Relaxed structures: amorphous SiO2/HfO2 with an oxide layer of 75% Ba and 25% Sm

Each slab has the added oxide between SiO2 below and HfO2 above. Learned potentials melted, quenched and relaxed it. DFT then relaxed only its middle, for up to 12 steps.

A slab (Ba6Hf24O105Si24Sm2), relaxed in r2SCAN:
161
Lattice="10.5 0 0 0 10.5 0 0 0 30" pbc="T T F"
O 4.816 9.271 5.397
O 5.303 1.534 5.523
O 2.946 6.941 5.62
O 7.318 10.379 5.608
O 1.127 8.597 5.711
O 5.71 4.229 5.824
Si 5.718 0.02 5.971
O 1.994 0.681 6.041
O 5.503 6.865 6.105
Si 4.252 7.87 6.113
O 0.053 6.23 6.187
O 7.854 5.862 6.323
Si 1.434 7.113 6.306
O 9.991 10.393 6.314
Si 5.011 2.874 6.405
O 3.381 3.003 6.371
O 0.699 2.908 6.481
Si 1.025 9.971 6.54
Si 8.499 0.38 6.62
O 8.59 2.023 6.598
Si 6.28 5.552 6.612
Si 2.096 2.129 6.797
Si 9.253 5.872 7.155
Si 9.8 2.844 7.328
O 5.594 0.103 7.594
O 3.852 8.416 7.58
O 9.397 4.352 7.694
O 1.685 7.072 7.926
O 5.571 2.79 7.95
O 1.512 9.627 8.07
O 8.112 10.235 8.063
O 6.005 5.307 8.213
O 2.183 1.842 8.401
O 9.069 6.907 8.419
Si 2.499 8.381 8.461
O 10.091 1.973 8.664
Si 6.66 10.375 8.776
Si 5.738 3.947 9.089
Si 1.045 1.817 9.527
O 6.327 8.999 9.539
O 4.204 4.134 9.71
O 6.563 1.018 9.873
O 9.497 9.047 9.935
Si 9.198 7.446 9.953
O 2.877 8.414 9.986
O 0.8 0.5 10.416
O 6.629 3.469 10.372
O 1.789 2.891 10.528
O 7.753 7.212 10.74
O 10.45 6.809 10.787
Si 3.337 3.399 10.887
Si 6.066 2.038 10.986
Si 6.481 8.253 10.961
Si 10.204 9.994 11.034
O 4.45 2.136 11.26
O 5.043 7.606 11.348
Si 3.513 8.3 11.491
O 9.096 0.475 11.728
O 6.984 9.323 12.117
O 3.099 4.275 12.184
O 2.36 7.333 12.188
Si 0.712 7.386 12.195
O 0.359 9.034 12.168
O 3.663 9.7 12.172
O 6.747 1.473 12.357
Si 7.779 0.162 12.651
Ba 9.277 4.457 13.081
O 0.044 6.623 13.392
Sm 4.561 0.679 13.578
O 2.812 1.878 14.071
O 5.294 3.195 14.148
Hf 3.343 3.804 14.134
O 7.166 5.313 14.107
O 8.15 0.04 14.172
Ba 0.466 0.465 14.789
O 4.749 9.053 14.849
Si 5.99 4.564 14.912
O 4.566 5.408 14.94
Ba 7.894 7.803 14.86
O 9.805 3.086 15.021
O 5.304 0.928 15.739
O 2.239 4.141 15.73
O 10.268 8.623 15.783
Ba 3.155 7.069 16.15
Si 5.11 9.868 16.154
Ba 7.75 1.814 16.385
O 6.446 4.094 16.413
O 6.518 9.218 16.741
Sm 0.293 3.823 16.892
O 3.788 9.672 17.112
O 10.226 1.425 17.207
O 8.53 6.77 17.235
Ba 4.157 2.909 17.388
Hf 10.272 7.81 17.526
O 1.02 6.173 17.598
O 1.229 9.224 18.184
O 5.868 0.662 18.414
O 8.909 4.141 18.406
O 5.504 5.747 18.527
Hf 7.514 5.667 18.584
O 9.009 9.331 18.596
Hf 0.16 0.371 18.841
O 1.923 3.918 18.814
Hf 6.826 9.365 18.756
O 2.134 0.973 19.003
Hf 3.171 9.497 19.008
O 5.08 8.547 19.203
O 2.957 7.432 19.365
Hf 1.588 5.841 19.628
O 10.454 7.191 19.724
O 7.426 7.495 19.677
O 0.023 2.11 19.992
O 7.313 2.403 20.032
O 4.071 2.602 19.999
Hf 4.831 6.725 20.074
Hf 5.649 1.393 20.237
Hf 2.087 2.554 20.287
Hf 8.958 3.429 20.295
O 7.53 5.026 20.546
Hf 9.148 8.329 20.529
O 3.498 5.318 20.621
O 7.132 10.173 20.617
O 3.889 10.417 20.645
O 0.222 4.742 20.694
O 10.478 9.896 20.675
O 1.951 1.268 22.248
O 5.446 1.264 22.249
O 8.951 1.263 22.254
O 1.953 6.518 22.256
O 5.448 6.514 22.258
O 8.948 6.514 22.258
O 5.447 3.99 22.45
O 8.951 3.987 22.449
O 5.449 9.237 22.448
O 8.948 9.238 22.445
O 1.945 3.991 22.45
O 1.947 9.242 22.453
Hf 0.198 5.102 22.742
Hf 3.697 5.104 22.743
Hf 7.2 5.104 22.74
Hf 0.197 10.354 22.735
Hf 3.699 10.352 22.736
Hf 7.198 10.353 22.735
Hf 1.947 2.515 23.835
Hf 5.446 2.517 23.833
Hf 8.948 2.517 23.836
Hf 1.948 7.768 23.84
Hf 5.449 7.766 23.84
Hf 8.948 7.77 23.837
O 0.206 1.222 24.208
O 3.7 1.222 24.207
O 7.191 1.225 24.205
O 0.204 6.474 24.212
O 3.698 6.471 24.217
O 7.2 6.474 24.213
O 0.196 3.662 24.268
O 3.694 3.662 24.264
O 7.2 3.664 24.26
O 0.194 8.915 24.262
O 3.699 8.911 24.261
O 7.199 8.915 24.261

A slab (Ba6Hf24O105Si24Sm2), relaxed in r2SCAN:
161
Lattice="10.5 0 0 0 10.5 0 0 0 30" pbc="T T F"
O 3.835 1.949 5.498
O 5.42 7.312 5.497
O 4.566 9.791 5.58
O 4.214 4.76 5.745
O 7.179 9.641 5.658
O 2.009 0.063 5.932
O 2.869 7.014 6.036
O 0.617 8.298 5.989
O 9.753 10.49 5.99
Si 3.579 0.453 6.141
O 0.619 5.64 6.124
Si 5.799 8.831 6.063
Si 4.319 6.324 6.24
O 7.817 1.751 6.347
Si 3.627 3.347 6.344
Si 8.202 0.136 6.47
O 2.006 3.444 6.522
Si 0.658 9.84 6.486
O 9.778 3.491 6.632
Si 1.352 7.005 6.584
Si 0.667 4.243 6.954
Si 8.435 2.931 7.332
O 3.978 0.544 7.719
O 4.425 3.103 7.74
O 5.976 8.555 7.656
O 4.625 6.351 7.843
O 7.401 4.099 7.855
O 0.725 9.852 8.095
O 8.092 10.269 8.065
O 1.272 7.04 8.218
O 9.27 6.098 8.422
Si 4.677 1.736 8.578
O 0.771 4.534 8.553
O 8.822 2.155 8.699
Si 5.634 7.336 8.669
O 6.238 1.427 8.902
Si 7.96 5.249 8.91
Si 0.291 6.01 8.998
Si 7.788 0.97 9.113
O 6.863 6.361 9.119
Si 1.184 9.96 9.657
O 4.873 7.869 9.966
O 2.512 9.09 9.984
O 1.32 1.054 10.08
O 4.415 1.75 10.197
O 8.368 4.538 10.276
O 0.44 6.1 10.58
O 10.469 9.467 10.643
O 7.455 0.772 10.707
Si 5.983 1.742 10.947
Si 3.677 8.409 10.941
O 6.389 3.305 11.142
O 0.498 3.433 11.072
Si 1.026 1.957 11.408
Si 0.323 4.928 11.702
Si 7.878 4.249 11.816
O 3.128 7.124 11.807
O 4.367 9.51 11.863
Si 0.08 9.838 12.238
O 10.214 1.143 12.25
O 5.558 1.231 12.431
O 2.241 2.046 12.424
O 9.404 4.991 12.425
O 8.193 2.834 12.691
O 1.591 9.984 12.741
O 1.475 5.241 12.783
O 6.992 5.188 12.782
Hf 3.562 0.556 13.009
Si 2.822 6.146 13.071
O 9.602 9.07 13.196
Ba 6.968 9.58 13.316
Si 9.253 1.942 13.532
Sm 5.528 3.502 13.475
O 3.916 5.075 13.543
O 4.056 1.987 14.336
O 8.519 0.835 14.393
O 10.178 2.878 14.441
O 2.361 7.018 14.397
O 3.492 9.779 14.5
Ba 8.688 5.119 14.863
Ba 2.109 3.255 15.038
Ba 0.929 9.693 15.36
O 6.54 3.979 15.472
Si 3.063 6.878 15.882
O 4.637 7.298 15.901
O 6.226 9.867 15.925
Hf 4.356 9.507 16.247
O 2.796 5.359 16.447
O 2.894 0.672 16.737
O 2.411 8.136 16.715
Ba 7.634 1.493 16.909
Sm 5.104 4.808 16.948
Ba 7.544 8.309 18.02
O 3.649 3.201 18.159
O 8.94 6.049 18.236
O 4.488 9.383 18.265
O 9.196 10.374 18.339
O 1.135 3.077 18.355
O 6.215 3.305 18.363
O 6.248 6.065 18.409
Hf 2.321 1.367 18.468
O 3.684 6.46 18.547
O 8.869 3.002 18.643
O 1.15 6.493 18.581
O 1.46 9.933 18.616
Hf 2.39 4.798 18.807
Hf 2.43 8.111 18.898
Hf 7.731 4.64 19.051
O 3.702 1.166 19.874
Hf 4.981 2.917 19.925
Hf 10.3 9.868 19.869
Hf 10.311 3.11 19.982
Hf 10.124 6.514 19.957
O 9.108 8.205 19.984
Hf 5.026 6.494 20.059
Hf 4.977 9.935 20.128
O 3.819 4.652 20.239
O 6.179 1.148 20.427
O 0.712 1.274 20.353
O 1.107 4.678 20.428
O 3.715 8.236 20.428
O 6.248 8.259 20.388
O 9.077 4.775 20.516
O 1.054 8.181 20.472
O 6.311 4.694 20.559
O 5.09 2.968 22.143
O 10.345 2.952 22.144
O 5.093 6.458 22.143
O 10.348 6.455 22.145
O 5.092 9.955 22.136
O 10.341 9.961 22.139
O 2.369 2.962 22.342
O 7.618 2.961 22.337
O 2.372 6.459 22.339
O 7.623 6.456 22.332
O 2.369 9.96 22.331
O 7.615 9.957 22.342
Hf 1.253 1.209 22.625
Hf 6.506 1.21 22.624
Hf 1.256 4.71 22.63
Hf 6.502 4.71 22.628
Hf 1.256 8.21 22.622
Hf 6.505 8.205 22.624
Hf 3.84 2.961 23.729
Hf 9.09 2.957 23.726
Hf 3.841 6.46 23.728
Hf 9.089 6.455 23.726
Hf 3.839 9.959 23.719
Hf 9.092 9.956 23.724
O 2.692 1.208 24.15
O 5.132 1.211 24.091
O 10.383 1.205 24.098
O 5.133 4.713 24.102
O 10.383 4.705 24.1
O 2.692 8.213 24.149
O 5.133 8.21 24.095
O 10.383 8.212 24.092
O 7.943 1.21 24.152
O 2.692 4.713 24.159
O 7.942 4.71 24.154
O 7.943 8.203 24.152

A slab (Ba6Hf24O105Si24Sm2), relaxed in r2SCAN:
161
Lattice="10.5 0 0 0 10.5 0 0 0 30" pbc="T T F"
O 3.696 0.195 5.407
O 1.957 2.213 5.445
O 0.95 10.071 5.494
O 6.264 9.827 5.607
O 7.103 7.134 5.781
O 8.821 9.131 5.79
Si 2.177 0.62 5.867
O 6.562 4.452 5.875
O 9.173 5.46 5.871
O 1.336 4.87 5.961
O 0.394 7.495 6.122
O 3.919 3.954 6.22
Si 7.304 8.705 6.235
Si 5.102 0.3 6.264
Si 2.313 3.588 6.311
Si 7.601 5.665 6.318
Si 10.387 9.056 6.278
O 5.554 1.892 6.383
Si 0.138 5.901 6.472
Si 5.445 3.518 6.678
O 2.238 0.575 7.476
O 4.855 10.169 7.748
O 6.982 8.707 7.849
O 10.259 9.547 7.821
O 2.057 3.175 7.859
O 7.612 5.646 7.94
O 0.058 5.784 8.086
O 5.776 3.847 8.267
Si 1.889 1.726 8.543
Si 5.565 8.991 8.613
O 4.657 7.613 8.653
O 2.062 6.906 8.806
O 0.335 1.472 8.94
Si 6.919 4.729 9.072
Si 10.296 10.442 9.149
Si 0.862 6.015 9.466
Si 3.473 7.082 9.571
O 7.964 3.668 9.764
O 2.739 1.888 9.858
O 8.906 10.495 9.968
O 5.821 9.393 10.141
O 1.021 9.771 10.081
O 3.945 5.685 10.17
O 6.423 5.699 10.241
O 1.568 4.836 10.39
O 10.37 6.675 10.59
O 3.018 8.014 10.809
O 3.627 10.436 10.763
Si 2.337 9.46 10.949
O 5.3 1.513 11.173
Si 3.685 1.851 11.181
Si 3.009 4.85 11.181
Si 8.371 3.469 11.318
O 3.728 3.469 11.441
Si 5.487 10.384 11.403
Si 8.542 0.301 11.54
O 9.639 4.39 11.736
O 8.66 1.959 11.779
Si 6.757 5.683 11.81
Si 9.703 6.029 11.947
O 8.118 6.554 11.98
O 7.052 10.383 12
O 7.133 4.12 12.222
O 3.016 5.631 12.635
O 2.062 9.58 12.564
O 9.522 10.103 12.559
O 3.031 1.459 12.691
O 5.627 6.32 12.731
O 4.805 9.947 12.901
Si 3.291 10.45 13.297
O 10.242 6.443 13.377
Si 4.351 5.768 13.646
Ba 0.375 1.118 13.966
Ba 8.198 8.314 14.113
O 4.707 4.35 14.273
Ba 1.625 7.684 14.545
Ba 6.476 2.752 14.677
O 4.006 6.804 14.804
O 2.953 10.346 14.832
O 10.377 9.369 15.211
O 9.372 1.446 16.039
O 8.201 6.89 16.361
O 7.789 3.777 16.505
Ba 3.598 4.749 16.586
Ba 4.735 10.128 16.623
Sm 9.537 5.197 16.661
O 1.064 6.403 16.843
O 7.762 9.508 16.776
Hf 9.602 10.136 16.784
O 4.769 2.326 16.909
Sm 8.128 2.275 18.042
Hf 7.829 7.78 18.098
O 9.98 8.67 18.232
O 10.135 3.553 18.386
O 5.913 8.735 18.445
O 2.882 8.57 18.501
O 2.71 0.807 18.634
O 9.975 0.784 18.613
O 2.621 3.351 18.634
O 6.178 1.012 18.691
O 2.988 6.069 18.737
O 9.528 6.207 18.68
O 6.274 6.286 18.704
Hf 1.056 7.276 18.685
Hf 4.385 2.063 18.858
Hf 1.016 2.185 19.149
Hf 4.523 7.451 19.215
O 7.909 3.706 19.797
O 4.776 3.735 19.882
O 8.032 8.835 19.941
Hf 9.697 4.796 20.147
Hf 2.772 4.714 20.21
Hf 6.427 4.975 20.237
Hf 2.73 9.934 20.194
Hf 9.748 9.925 20.173
Hf 6.35 10.099 20.157
O 1.005 8.8 20.279
O 1.04 6.057 20.436
O 4.464 0.881 20.637
O 0.98 3.555 20.587
O 4.519 8.866 20.572
O 8.059 0.732 20.694
O 1.04 0.823 20.691
O 4.534 6.088 20.744
O 8.085 6.031 20.784
O 2.787 4.904 22.327
O 6.288 4.904 22.323
O 9.784 4.903 22.325
O 2.779 10.154 22.326
O 6.284 10.154 22.327
O 9.782 10.153 22.328
O 2.787 2.181 22.527
O 6.289 2.182 22.524
O 9.787 2.182 22.525
O 2.786 7.433 22.521
O 6.285 7.432 22.518
O 9.787 7.431 22.521
Hf 1.036 1.07 22.812
Hf 4.539 1.071 22.811
Hf 8.037 1.069 22.813
Hf 1.036 6.32 22.808
Hf 4.535 6.32 22.806
Hf 8.036 6.32 22.806
Hf 2.788 3.655 23.913
Hf 6.289 3.659 23.911
Hf 9.787 3.655 23.913
Hf 2.785 8.907 23.911
Hf 6.285 8.904 23.91
Hf 9.784 8.906 23.911
O 1.036 2.509 24.34
O 4.54 2.512 24.337
O 8.037 2.513 24.337
O 1.037 4.951 24.281
O 4.539 4.952 24.28
O 8.036 4.955 24.284
O 1.035 7.76 24.333
O 4.536 7.76 24.334
O 8.033 7.761 24.33
O 1.033 10.201 24.285
O 4.533 10.202 24.283
O 8.034 10.202 24.288

A slab (Ba6Hf24O105Si24Sm2), relaxed in r2SCAN:
161
Lattice="10.5 0 0 0 10.5 0 0 0 30" pbc="T T F"
O 8.274 3.358 5.349
O 6.327 1.685 5.43
O 5.627 4.313 5.664
O 10.084 5.055 5.758
O 4.597 10.316 5.79
O 1.891 0.118 5.889
Si 6.782 3.162 5.921
O 0.167 2.249 6.063
Si 9.652 3.538 6.205
O 1.067 7.062 6.211
O 9.02 7.674 6.23
O 9.786 10.264 6.19
O 7.184 9.766 6.292
Si 5.993 0.391 6.358
O 3.271 8.268 6.43
O 3.303 5.57 6.505
Si 3.222 9.884 6.51
Si 0.534 0.724 6.592
Si 10.114 6.482 6.568
Si 8.67 9.215 6.721
Si 4.653 4.762 6.93
Si 2.508 6.942 6.922
O 6.888 3.154 7.549
O 4.352 3.371 7.766
O 9.363 3.619 7.788
O 5.704 0.952 7.882
O 5.41 5.811 7.896
O 3.261 10.345 8.062
O 0.81 0.624 8.222
O 9.987 6.098 8.16
O 8.748 9.251 8.342
Si 5.638 2.513 8.355
O 2.224 7.022 8.515
Si 9.175 4.836 8.827
O 6.569 7.898 8.84
Si 2.168 0.381 9.112
O 7.698 5.417 9.091
Si 6.348 6.304 9.096
Si 7.85 8.681 9.603
O 2.566 1.653 9.911
Si 2.087 7.79 9.935
O 5.576 2.767 9.973
O 2.008 9.404 9.968
O 9.829 4.932 10.327
O 8.676 7.481 10.454
O 5.731 6.117 10.555
O 0.732 7.266 10.625
O 7.474 9.811 10.617
Ba 1.613 3.595 10.82
O 3.222 7.029 10.843
Si 9.845 6.521 10.999
Si 5.035 3.146 11.487
Si 4.457 6.219 11.507
O 4.101 4.556 11.615
O 10.146 2.08 11.89
O 4.186 1.928 12.132
Ba 7.808 0.881 12.408
O 6.368 3.352 12.356
O 1.902 0.611 12.587
O 10.022 6.224 12.558
O 4.259 9.748 12.678
O 4.782 7.022 12.856
Si 3.509 0.681 13.015
Si 0.653 1.602 13.059
Ba 0.755 8.409 13.613
O 1.221 2.996 13.665
Si 4.453 8.419 13.699
Sm 9.593 4.351 13.81
O 7.526 5.285 13.803
Si 6.714 3.919 13.922
O 10.267 0.653 14.068
O 7.903 2.825 14.344
O 3.071 8.241 14.493
O 3.569 0.996 14.571
O 5.65 8.729 14.755
O 5.464 3.79 14.903
O 9.345 8.77 15.282
Ba 3.041 3.303 15.584
O 10.293 4.831 15.787
Hf 9.796 0.164 15.942
Sm 7.385 8.504 16.173
O 7.895 0.23 16.357
O 1.047 9.595 16.547
Ba 3.751 9.837 16.545
Ba 6.931 2.61 16.848
O 0.12 1.654 17.061
O 4.372 1.767 17.224
O 8.064 6.547 17.351
Hf 9.827 5.455 17.538
O 0.65 7.069 17.571
Si 0.674 8.673 17.79
O 9.783 9.12 18.525
O 6.498 8.914 18.623
O 9.223 3.755 18.665
O 1.046 4.819 18.753
O 1.997 8.66 18.828
Hf 0.211 2.167 18.929
O 5.468 3.787 18.903
Hf 4.295 2.13 19.097
O 2.262 2.522 19.099
O 5.533 6.548 19.275
Hf 7.42 7.056 19.267
O 8.937 1.123 19.374
O 6.211 1.217 19.422
O 9.497 6.397 19.517
Hf 1.247 6.669 19.708
O 3.957 0.233 19.851
O 0.725 0.391 20.18
Si 7.593 1.528 20.205
O 3.089 5.778 20.165
Hf 5.344 4.993 20.41
Hf 5.817 9.65 20.36
Hf 2.106 4.072 20.538
Hf 9.45 9.781 20.468
Hf 9.275 4.657 20.599
O 7.366 5.447 20.608
Hf 2.387 9.696 20.56
O 0.291 3.047 20.916
O 7.65 8.313 20.886
O 7.721 2.926 20.962
O 3.989 3.256 20.988
O 0.584 8.372 20.967
O 4.087 8.537 21.004
O 7.578 0.211 21.145
O 0.616 5.536 21.197
O 2.28 4.27 22.635
O 5.782 4.274 22.636
O 9.273 4.274 22.637
O 2.28 9.518 22.63
O 5.781 9.522 22.632
O 9.272 9.523 22.631
O 2.284 1.743 22.826
O 5.785 1.746 22.831
O 9.283 1.747 22.829
O 2.283 6.992 22.828
O 5.783 6.995 22.832
O 9.282 6.995 22.829
Hf 0.534 2.858 23.117
Hf 4.034 2.859 23.117
Hf 7.533 2.863 23.12
Hf 0.533 8.107 23.113
Hf 4.035 8.108 23.114
Hf 7.532 8.112 23.117
Hf 2.283 0.271 24.213
Hf 5.784 0.273 24.217
Hf 9.282 0.274 24.216
Hf 2.283 5.522 24.218
Hf 5.784 5.523 24.221
Hf 9.282 5.524 24.221
O 0.535 1.419 24.642
O 4.033 1.418 24.643
O 7.534 1.42 24.644
O 0.532 4.228 24.588
O 4.033 4.228 24.591
O 7.531 4.23 24.599
O 0.534 6.67 24.643
O 4.032 6.67 24.645
O 7.534 6.671 24.646
O 0.531 9.477 24.583
O 4.032 9.477 24.586
O 7.531 9.479 24.593

A slab (Ba6Hf24O105Si24Sm2), relaxed in r2SCAN:
161
Lattice="10.5 0 0 0 10.5 0 0 0 30" pbc="T T F"
O 10.432 10.447 5.189
O 2.629 0.649 5.29
O 0.204 5.222 5.287
O 7.85 9.579 5.312
O 2.8 4.302 5.407
O 0.784 2.546 5.468
O 5.471 4.987 5.519
O 8.093 5.905 5.478
O 9.876 7.841 5.641
O 6.049 7.687 5.671
O 5.212 10.276 5.686
Si 1.084 0.961 5.771
Si 1.238 4.073 5.868
Si 9.383 9.387 5.882
O 4.524 2.376 6.002
Si 6.55 6.152 5.985
Si 9.622 6.257 5.988
Si 4.257 4.004 6.102
Si 6.425 9.243 6.07
Si 4.026 0.804 6.158
O 1.032 0.646 7.358
O 1.184 4.244 7.48
O 9.28 9.691 7.487
O 6.723 6.075 7.58
O 9.85 6.064 7.606
O 3.598 0.367 7.692
O 4.113 4.438 7.659
O 6.734 9.429 7.672
Si 8.024 10.09 8.436
Si 2.177 0.593 8.481
O 7.815 1.216 8.526
Si 0.467 5.274 8.5
O 5.628 2.714 8.806
Si 4.702 4.026 9.097
O 1.651 6.066 9.225
Si 6.646 6.294 9.205
O 2.119 1.945 9.322
Si 7.006 2.225 9.497
O 1.812 9.884 9.492
O 10.211 4.433 9.597
O 7.874 3.534 9.746
O 6.08 7.714 9.74
O 5.594 5.191 9.751
O 8.213 9.486 9.9
O 8.072 6.031 9.976
O 3.553 7.474 10.142
O 3.557 3.83 10.229
Si 8.826 4.647 10.355
Si 2.227 6.688 10.6
Si 2.566 2.643 10.693
Si 4.892 8.146 10.765
O 4.656 9.783 10.798
Si 1.238 9.408 10.918
O 6.75 1.65 10.992
O 1.073 7.807 10.964
Si 8.762 9.329 11.42
O 10.295 9.918 11.36
O 1.278 3.117 11.521
O 3.501 1.631 11.574
O 9.366 1.961 11.58
O 9.382 4.47 11.906
Si 3.804 0.058 11.956
O 2.379 5.885 11.979
O 8.532 7.959 12.147
O 2.304 9.853 12.076
Si 7.908 1.511 12.155
Si 10.319 3.081 12.289
O 5.075 7.692 12.294
O 7.988 10.404 12.393
Ba 10.312 6.73 13.232
O 4.421 0.052 13.415
O 7.52 2.209 13.512
Sm 3.78 6.482 13.694
O 0.08 2.897 13.834
Ba 5.178 2.46 14.12
Ba 6.529 8.994 14.189
O 5.741 6.765 14.976
O 2.203 7.268 15.029
O 10.192 8.869 15.143
Ba 2.078 10.038 15.063
O 4.356 4.701 15.16
Ba 1.381 4.165 15.694
O 9.804 5.935 15.695
O 6.161 0.906 15.85
Ba 8.73 1.408 15.783
O 7.035 4.545 15.948
Si 5.679 5.426 15.883
O 4.285 9.143 16.085
Hf 0.099 7.6 16.546
O 9.607 3.417 16.727
Hf 5.005 0.103 17.139
O 3.212 1.089 17.125
Hf 8.689 4.989 17.106
Sm 3.479 7.311 17.215
O 5.337 5.88 17.408
O 1.524 6.205 17.439
O 1.286 8.895 17.593
O 8.953 7.454 17.778
O 2.348 3.615 17.897
O 6.392 9.295 18.153
O 7.992 1.525 18.521
O 0.467 1.564 18.578
Hf 2.407 1.884 18.843
O 10.21 4.93 18.92
O 7.552 5.031 18.926
O 3.475 8.748 19.023
O 4.919 0.762 19.25
Hf 1.778 5.121 19.173
O 3.623 5.929 19.256
Hf 8.077 8.368 19.265
Hf 5.506 5.48 19.493
O 5.365 3.499 19.562
Hf 1.35 8.899 19.558
O 9.742 9.621 19.584
Hf 9.518 1.197 19.777
O 6.205 7.446 19.799
Hf 5.174 9.221 19.815
Hf 6.515 1.988 19.859
O 1.966 0.135 20.309
O 2.042 3.367 20.33
O 1.47 7.031 20.276
Hf 8.936 4.904 20.371
O 7.254 10.416 20.383
O 8.369 2.865 20.666
O 8.494 6.935 20.712
O 0.305 5.12 21.843
O 5.688 5.545 21.798
O 5.557 8.943 21.785
O 0.274 1.561 21.898
O 0.515 8.751 22.038
O 2.969 8.757 22.046
O 5.781 1.791 22.103
O 3.047 5.295 22.105
O 2.986 1.639 22.191
Hf 2.146 3.503 22.333
Hf 6.973 10.452 22.339
O 8.241 4.996 22.395
Hf 1.94 6.957 22.351
Hf 1.858 10.454 22.415
Hf 7.182 6.822 22.522
O 8.217 8.848 22.566
O 8.292 1.363 22.991
Hf 7.094 3.301 23.481
Hf 4.456 8.73 23.46
Hf 9.82 5.181 23.579
Hf 4.576 5.431 23.614
Hf 9.879 8.523 23.617
Hf 4.508 1.544 23.713
Hf 10.053 1.844 23.712
O 3.733 3.508 23.783
O 0.817 3.507 23.858
O 0.626 6.933 23.921
O 3.313 7.048 23.949
O 5.805 7.26 23.896
O 5.752 10.267 23.909
O 8.686 6.873 24.04
O 3.202 10.39 24.022
O 0.225 10.418 24.065
O 8.904 3.453 24.421
O 6.265 4.786 24.4
O 6.034 2.234 24.72

A slab (Ba6Hf24O105Si24Sm2), relaxed in r2SCAN:
161
Lattice="10.5 0 0 0 10.5 0 0 0 30" pbc="T T F"
O 8.019 7.15 5.361
O 6.321 9.27 5.467
O 5.318 6.712 5.613
O 8.17 0.663 5.817
O 4.869 4.063 5.754
Si 6.573 7.713 5.939
O 5.598 1.404 5.989
O 0.346 6.641 6.008
O 3.066 2.214 6.167
Si 6.651 0.181 6.253
O 2.818 5.676 6.26
O 0.367 1.914 6.405
Si 4.449 5.534 6.354
Si 9.285 6.987 6.4
Si 4.62 2.615 6.486
O 8.524 3.012 6.586
Si 9.27 1.555 6.682
O 1.88 10.378 6.732
Si 1.857 1.486 6.964
Si 1.638 6.504 7.01
O 9.398 8.479 7.052
O 8.886 5.684 7.282
O 2.342 7.92 7.33
O 6.735 7.722 7.559
Si 8.494 4.187 7.698
O 4.791 5.529 7.949
O 6.513 10.289 7.851
O 9.37 0.597 8.005
Si 1.972 9.331 7.965
O 4.869 2.918 8.088
Si 9.541 9.507 8.308
O 7.057 4.287 8.399
O 1.124 5.967 8.477
O 2.27 1.735 8.552
O 9.59 3.572 8.726
Si 5.484 4.293 8.743
Si 6.81 8.898 8.669
O 0.569 9.319 8.801
O 3.149 9.835 8.957
O 8.325 8.979 9.259
Si 0.254 4.711 9.4
Si 2.94 0.781 9.701
O 5.762 9.086 9.916
Ba 3.935 7.053 10.035
O 4.453 1.089 10.169
O 1.316 3.94 10.241
O 5.056 4.586 10.239
O 9.756 5.705 10.24
O 7.01 0.907 10.589
Si 5.658 0.115 10.697
O 2.109 0.654 11.072
O 10.086 0.018 11.213
O 1.577 8.636 11.728
Si 9.454 5.864 11.809
Si 0.996 10.164 11.824
Ba 3.144 3.728 11.9
O 2.771 6.292 11.95
O 8.184 6.86 12.012
Sm 8.5 1.277 12.081
O 5.269 10.211 12.234
O 9.052 4.425 12.499
O 0.227 6.471 12.616
Si 1.703 7.254 12.664
O 6.086 7.934 13.259
O 7.761 10.077 13.325
O 0.946 0.098 13.401
Si 7.359 6.901 13.425
Si 6.229 9.592 13.414
O 7.357 2.71 13.546
O 6.873 5.363 13.704
Si 8.027 4.151 13.819
O 2.021 7.544 14.19
O 3.027 3.527 14.499
O 8.288 7.422 14.623
O 5.754 9.999 14.9
Si 0.918 0.405 14.979
O 0.94 2.005 15.152
Ba 5.275 2.242 15.248
O 8.847 4.253 15.171
Ba 0.168 6.163 15.425
Si 2.057 3.12 15.717
Ba 4.066 8.176 15.766
O 2.065 10.118 15.806
O 10.078 10.408 15.83
Sm 7.987 9.144 15.926
O 1.147 4.167 16.491
O 2.997 2.312 16.808
O 9.748 8.053 17.101
Ba 9.336 2.794 17.238
O 6.492 8.157 17.203
O 6.556 2.784 17.27
Hf 0.836 9.384 17.318
O 2.133 7.911 17.407
O 1.278 0.503 18.528
O 4.507 0.767 18.771
O 7.721 0.892 18.798
Hf 2.795 1.982 18.756
O 7.862 6.073 18.791
O 0.873 6.122 18.934
O 4.48 6.155 18.897
O 4.342 8.592 18.862
Hf 6.067 2.119 19.002
Hf 9.571 7.226 18.968
Hf 6.205 7.588 19.052
O 4.239 3.285 19.311
Hf 2.738 7.337 19.257
O 0.423 8.731 19.346
O 8.21 8.579 19.453
O 1.592 3.236 19.652
O 9.493 3.868 19.859
O 6.449 3.676 20.289
Hf 0.749 4.773 20.396
Hf 4.618 4.872 20.411
Hf 4.4 9.991 20.384
Hf 7.813 10.281 20.415
Hf 7.957 4.932 20.459
Hf 1.031 10.255 20.474
O 6.121 8.967 20.575
O 2.629 8.828 20.656
O 2.715 0.927 20.827
O 2.716 5.858 20.844
O 9.703 0.552 20.907
O 6.11 0.95 20.923
O 6.189 6.185 20.908
O 9.623 6.27 20.93
O 0.927 4.95 22.567
O 4.422 4.952 22.57
O 7.931 4.954 22.569
O 0.922 10.201 22.562
O 4.432 10.202 22.563
O 7.926 10.204 22.562
O 0.931 2.229 22.75
O 4.425 2.23 22.756
O 7.928 2.229 22.756
O 0.928 7.475 22.76
O 4.427 7.478 22.758
O 7.925 7.478 22.758
Hf 2.677 1.112 23.041
Hf 6.176 1.113 23.044
Hf 9.678 1.11 23.043
Hf 6.176 6.362 23.049
Hf 2.677 6.359 23.052
Hf 9.676 6.359 23.052
Hf 0.929 3.694 24.148
Hf 7.93 3.695 24.149
Hf 0.927 8.945 24.147
Hf 4.428 8.946 24.146
Hf 7.927 8.949 24.147
Hf 4.426 3.695 24.151
O 2.672 4.985 24.526
O 6.177 4.988 24.52
O 9.681 4.987 24.527
O 2.674 10.236 24.509
O 6.179 10.241 24.518
O 9.676 10.239 24.517
O 2.676 2.542 24.576
O 6.176 2.548 24.572
O 9.68 2.545 24.569
O 2.679 7.795 24.578
O 6.175 7.798 24.576
O 9.675 7.798 24.575
